Relaxed surfaces of Mg2AgIn8 (P4/mmm)

Miller indices refer to the conventional cell with roughly a = 4.7 Å, c = 12.3 Å. A slab's termination, or an adsorbate's site, needn't be the most stable one. Unless it was free, the lattice is the bulk crystal's, which may come from another functional.

A (113) slab (5 Ag, 40 In and 10 Mg atoms), relaxed in r2SCAN:
55
Lattice="6.4999 0 0 3.25 16.0166 0 0 0 25.1442" pbc="T T F"
In 4.907 0.192 7.247
In 1.578 0.195 7.256
In 3.242 2.883 7.413
In 1.617 5.779 7.354
In 4.886 5.774 7.363
Mg 6.495 3.002 7.535
In 6.479 8.679 7.516
In 4.785 11.477 7.501
In 8.179 11.47 7.515
Ag 6.488 13.785 7.504
Mg 3.241 8.599 7.551
In 4.863 14.301 9.822
In 8.111 14.298 9.824
In 6.496 1.031 9.992
Mg 3.244 1.11 10.033
In 1.644 3.99 10.054
In 4.858 3.981 10.055
In 3.255 6.84 10.129
Mg 6.507 6.765 10.069
Ag 3.241 11.95 10.063
In 4.912 9.649 10.161
In 8.081 9.635 10.161
In 4.861 12.399 12.401
In 8.131 12.398 12.406
Mg 3.243 15.246 12.518
In 6.493 15.164 12.463
In 1.625 2.073 12.572
In 4.875 2.073 12.572
Mg 3.257 4.917 12.627
Ag 6.5 10.082 12.572
In 6.507 4.999 12.681
In 1.639 7.764 12.743
In 4.869 7.765 12.738
In 4.919 10.528 14.983
In 8.087 10.514 14.984
In 3.245 13.323 15.016
In 1.606 0.156 15.091
In 4.892 0.165 15.089
Mg 6.506 3.036 15.111
Ag 3.259 8.213 15.081
Mg 6.493 13.398 15.075
In 3.254 3.116 15.152
In 1.637 5.862 15.322
In 4.889 5.865 15.32
Mg 3.255 1.145 17.609
Ag 6.512 6.378 17.64
In 4.82 8.693 17.63
In 8.215 8.686 17.643
In 6.521 11.484 17.628
Mg 3.259 11.564 17.593
In 6.508 1.263 17.731
In 4.883 14.384 17.79
In 8.114 14.389 17.781
In 1.672 3.952 17.889
In 4.843 3.954 17.897

A (001) slab (1 Ag, 8 In and 2 Mg atoms), relaxed in r2SCAN with the first 3 atoms held:
11
Lattice="4.5962 0 0 0 4.5962 0 0 0 24.8638" pbc="T T F"
Ag 0 0 11.31
In 2.298 0 13.074
In 0 2.298 13.074
In 2.298 2.298 7.208
Mg 0 0 7.352
In 2.298 0 9.548
In 0 2.298 9.548
Mg 0 0 15.426
In 2.298 2.298 15.356
In 2.298 0 17.745
In 0 2.298 17.745
